Relaxed structures: amorphous SiO2/HfO2 with an oxide layer of 75% Be and 25% Nb

Each slab has the added oxide between SiO2 below and HfO2 above. Learned potentials melted, quenched and relaxed it. DFT then relaxed only its middle, for up to 12 steps.

A slab (Be6Hf24Nb2O107Si24), relaxed in r2SCAN:
163
Lattice="10.5 0 0 0 10.5 0 0 0 28" pbc="T T F"
O 7.371 4.934 5.232
O 4.651 5.591 5.204
O 2.756 3.813 5.44
O 6.246 7.569 5.419
O 1.428 1.684 5.479
O 9.384 2.866 5.474
O 9.777 0.232 5.744
Si 6.162 5.963 5.721
O 4.251 1.66 5.906
Si 10.389 1.69 6.048
Si 3.29 5.213 6.023
O 2.093 6.323 6.035
O 6.211 10.37 6.045
Si 2.782 2.344 6.128
O 6.855 2.518 6.084
Si 8.045 3.649 6.06
O 8.3 8.687 6.192
O 0.492 8.458 6.382
Si 6.706 8.83 6.365
Si 5.757 1.38 6.519
Si 9.676 9.382 6.627
Si 1.117 7.121 7.074
O 6.214 5.723 7.327
O 8.59 4.231 7.5
O 3.717 4.89 7.553
O 10.267 6.33 7.559
O 10.495 1.789 7.679
O 2.528 2.356 7.747
O 6.161 8.542 7.862
O 5.701 1.542 8.132
O 9.468 9.701 8.198
Si 9.78 4.975 8.326
O 2.06 7.514 8.345
O 0.676 4.146 8.364
Si 5.046 5.304 8.358
Si 1.121 2.605 8.521
O 5.304 3.963 9.265
O 4.883 6.673 9.266
Si 5.536 8.184 9.303
Si 5.608 2.354 9.521
O 9.086 5.365 9.746
O 4.467 9.355 9.73
Si 9.905 9.469 9.695
O 0.998 9.239 9.791
Si 1.69 7.764 9.878
O 1.245 2.276 10.083
O 9.209 8.068 10.1
O 4.492 1.47 10.377
O 6.944 2.253 10.372
O 0.747 6.548 10.391
O 6.689 8.255 10.439
Si 9.649 6.609 10.603
O 9.542 0.057 10.874
Si 4.421 10.46 10.947
O 2.678 7.89 11.141
Be 1.618 2.609 11.496
Be 7.013 2.448 11.821
O 3.017 10.337 11.821
Si 6.655 8.754 11.994
O 5.671 10.083 11.966
O 9.23 6.562 12.141
O 2.987 2.909 12.216
Si 2.202 8.996 12.253
O 0.554 9.132 12.448
Si 9.607 9.876 12.359
O 8.154 9.21 12.571
O 8.231 2.588 12.726
O 0.494 2.85 12.68
Be 9.615 2.114 12.894
O 5.831 2.982 12.862
O 6.109 7.549 12.86
O 7.257 5.112 13.093
Be 5.991 6.093 13.123
Nb 4.146 3.611 13.42
Si 8.699 5.79 13.437
O 4.561 5.498 13.473
O 9.769 0.55 13.598
Be 7.28 3.526 13.64
O 2.664 8.371 13.65
Si 0.735 3.925 13.944
O 2.081 4.838 13.897
O 9.897 4.83 13.898
Hf 2.958 6.691 14.553
O 8.371 6.788 14.657
O 7.535 3.55 15.133
Si 9.453 0.057 15.215
O 4.086 3.035 15.196
O 9.628 8.93 15.228
O 0.716 3.037 15.292
O 6.696 8.951 15.291
O 8.037 0.64 15.628
O 4.403 7.374 15.62
Be 6.705 10.44 15.666
O 1.668 7.136 16.03
Nb 7.969 7.889 16.102
O 10.468 0.301 16.485
O 5.54 0.16 16.64
O 5.757 5.013 16.843
Hf 7.777 4.036 16.91
O 9.791 4.995 16.889
Hf 0.778 8.67 16.94
Hf 4.627 8.772 16.953
O 2.634 9.645 16.993
Hf 4.411 3.58 17.128
O 2.541 4.532 17.053
O 7.771 6.242 17.096
Hf 0.651 3.556 17.205
O 9.312 8.134 17.581
O 9.216 2.646 17.661
O 6.353 2.719 17.717
O 6.436 8.114 17.696
O 3.964 1.954 18.21
O 4.095 7.294 18.299
Hf 5.946 0.943 18.442
Hf 9.675 0.884 18.388
O 1.103 1.97 18.357
Hf 2.524 6.044 18.445
Hf 6 6.232 18.405
Hf 9.579 6.228 18.441
Hf 2.56 0.552 18.481
O 0.944 7.328 18.494
O 7.818 0.127 18.791
O 0.735 9.992 18.882
O 4.383 10.036 18.95
O 0.749 4.841 18.959
O 4.309 4.826 18.951
O 7.795 5.02 19.02
O 2.551 0.797 20.581
O 6.045 0.795 20.575
O 9.554 0.799 20.573
O 2.551 6.046 20.578
O 6.049 6.046 20.578
O 9.552 6.049 20.575
O 2.549 3.524 20.771
O 6.046 3.525 20.766
O 9.548 3.527 20.768
O 2.552 8.772 20.769
O 6.047 8.775 20.773
O 9.551 8.778 20.769
Hf 0.798 4.643 21.061
Hf 4.298 4.644 21.062
Hf 7.798 4.644 21.061
Hf 0.802 9.895 21.062
Hf 4.299 9.893 21.067
Hf 7.799 9.892 21.06
Hf 2.549 2.059 22.163
Hf 6.047 2.058 22.156
Hf 9.549 2.057 22.156
Hf 2.549 7.308 22.16
Hf 6.049 7.307 22.161
Hf 9.55 7.31 22.157
O 0.799 0.769 22.533
O 4.3 0.77 22.535
O 7.8 0.768 22.526
O 0.799 6.02 22.529
O 4.298 6.019 22.533
O 7.8 6.019 22.529
O 0.796 3.21 22.586
O 4.299 3.211 22.589
O 7.796 3.208 22.582
O 0.8 8.462 22.587
O 4.298 8.46 22.593
O 7.799 8.46 22.586

A slab (Be6Hf24Nb2O107Si24), relaxed in r2SCAN:
163
Lattice="10.5 0 0 0 10.5 0 0 0 28" pbc="T T F"
O 0.847 8.879 5.047
O 0.932 1.259 5.263
O 0.265 6.257 5.374
O 2.784 7.264 5.39
Si 1.23 7.497 5.818
Si 0.783 10.255 5.899
O 1.045 3.868 5.968
O 8.918 4.305 6.037
O 5.348 8.243 6
O 4.71 5.647 6.127
Si 4.135 7.156 6.247
Si 10.377 4.962 6.281
Si 1.398 2.364 6.392
O 9.794 10.191 6.495
O 8.168 1.87 6.618
O 2.973 2.084 6.694
O 4.761 0.127 6.784
O 6.418 3.913 6.815
O 2.071 10.156 6.917
Si 7.937 3.423 6.991
O 7.31 9.97 7
Si 5.804 9.42 7.068
Si 8.584 0.428 7.242
Si 3.33 0.616 7.323
Si 5.347 4.935 7.443
O 1.03 7.616 7.447
O 0.608 2.029 7.773
O 10.328 5.417 7.843
O 3.703 7.353 7.805
O 4.253 4.157 8.352
O 5.888 6.121 8.465
O 8.192 3.64 8.565
Si 0.256 6.779 8.612
O 5.713 8.797 8.572
O 9.165 0.664 8.764
O 3.46 0.611 8.931
Si 4.938 7.411 8.862
Si 0.013 1.423 9.128
O 9.576 7.688 9.335
O 1.285 6.361 9.784
O 2.541 2.891 9.863
Si 4.117 3.654 9.864
O 1.122 0.669 10.01
O 10.243 2.773 10.047
Si 2.65 1.223 10.138
O 5.205 2.543 10.066
Si 8.678 3.501 10.093
Be 1.162 3.45 10.516
O 4.65 7.3 10.452
O 9.111 4.926 10.631
O 7.627 9.232 10.615
Si 8.906 8.24 10.752
O 7.721 2.654 10.998
O 4.165 4.809 10.972
Be 6.249 2.392 11.139
Si 1.356 5.981 11.385
O 5.389 10.337 11.486
O 3.245 1.153 11.575
O 1.375 4.405 11.554
O 8.223 7.025 11.605
O 10 9.069 11.647
Si 4.163 6.296 11.657
Si 9.12 5.76 12.027
O 2.642 6.73 11.982
Si 6.73 9.552 11.953
O 0.067 6.479 12.187
Si 4.564 0.837 12.465
O 5.576 2.14 12.553
O 7.585 0.09 12.876
O 6.34 8.366 12.889
O 1.444 0.291 13.129
O 4.883 6.27 13.112
O 8.751 4.765 13.228
Nb 0.09 9.659 13.388
Be 6.325 2.701 13.773
Be 5.774 7.412 13.825
O 4.056 0.4 13.894
Be 2.584 0.348 14.246
O 0.844 8.4 14.438
Si 7.774 0.36 14.474
O 5.977 3.94 14.527
O 9.381 0.018 14.603
O 7.372 1.945 14.644
Si 9.434 5.052 14.725
O 9.404 6.675 14.735
O 3.124 4.087 14.885
O 0.393 4.403 14.857
Hf 4.619 5.316 15.146
O 5.782 7.168 15.346
O 6.898 10.047 15.544
O 1.934 0.208 15.611
O 8.506 4.502 15.929
Hf 10.4 7.624 16.133
Hf 6.92 3.356 16.31
Hf 1.787 4.278 16.305
O 3.157 5.967 16.547
O 5.693 4.926 16.83
O 2.433 2.385 16.928
O 5.177 2.241 16.986
O 10.423 2.28 17.01
O 8.578 7.815 16.99
O 4.794 9.289 17.044
Nb 1.11 0.806 17.115
O 0.26 5.945 17.096
O 0.08 9.532 17.094
Hf 6.417 7.808 17.184
Hf 6.045 0.418 17.259
O 7.72 1.6 17.344
O 7.63 3.961 18.314
Be 6.295 4.912 18.343
O 7.158 9.481 18.258
Hf 9.081 5.802 18.449
O 7.102 6.334 18.386
O 2.328 0.433 18.534
Hf 9.098 2.479 18.549
Hf 3.756 2.555 18.457
O 2.479 4.263 18.454
Hf 9.125 9.296 18.547
Hf 3.348 6.058 18.569
O 2.316 7.751 18.564
Hf 3.555 9.268 18.628
O 4.906 7.541 18.91
O 4.897 0.645 19.026
O 9.987 0.635 19.033
O 4.991 4.232 19.08
O 10.104 4.161 19.081
O 9.937 7.569 19.129
O 3.701 2.377 20.694
O 8.948 2.375 20.69
O 3.696 5.869 20.696
O 8.945 5.869 20.697
O 3.699 9.368 20.697
O 8.948 9.366 20.695
O 0.974 2.371 20.89
O 6.225 2.37 20.885
O 0.971 5.87 20.899
O 6.222 5.869 20.893
O 0.973 9.368 20.893
O 6.223 9.369 20.89
Hf 5.111 0.62 21.179
Hf 10.362 0.62 21.177
Hf 5.108 4.119 21.178
Hf 10.358 4.12 21.183
Hf 5.108 7.617 21.18
Hf 10.359 7.619 21.186
Hf 2.446 2.37 22.277
Hf 7.695 2.37 22.274
Hf 2.445 5.868 22.282
Hf 7.693 5.868 22.28
Hf 2.444 9.368 22.281
Hf 7.694 9.368 22.278
O 3.739 0.622 22.649
O 8.987 0.622 22.644
O 1.298 0.621 22.704
O 6.548 0.621 22.703
O 1.296 4.118 22.709
O 3.737 4.119 22.652
O 6.546 4.118 22.703
O 8.987 4.118 22.654
O 1.296 7.622 22.713
O 3.736 7.619 22.65
O 6.545 7.62 22.706
O 8.986 7.619 22.656
